Relaxed crystal structures

Li2BaTe2 (I4/mmm), relaxed in r2SCAN:
{"group": "I4/mmm", "cell": {"a": 4.422, "c": 14.694}, "sites": [["Li", "4d", 0, 0.5, 0.25], ["Ba", "2a", 0, 0, 0], ["Te", "4e", 0, 0, 0.3654]]}

Li2BaTe2 (P-3m1), relaxed in r2SCAN:
{"group": "P-3m1", "cell": {"a": 4.785, "c": 7.966}, "sites": [["Ba", "1a", 0, 0, 0], ["Li", "2d", "1/3", "2/3", 0.6195], ["Te", "2d", "1/3", "2/3", 0.2672]]}

Rb4AuO4 (I4/m), relaxed in r2SCAN:
{"group": "I4/m", "cell": {"a": 8.155, "c": 5.706}, "sites": [["Rb", "8h", 0.204, 0.4047, 0], ["Au", "2a", 0, 0, 0], ["O", "8h", 0.0741, 0.7681, 0]]}

CaGa2H2 (P-3m1), relaxed in r2SCAN:
{"group": "P-3m1", "cell": {"a": 4.265, "c": 4.526}, "sites": [["Ca", "1a", 0, 0, 0], ["Ga", "2d", "1/3", "2/3", 0.4584], ["H", "2d", "1/3", "2/3", 0.0894]]}
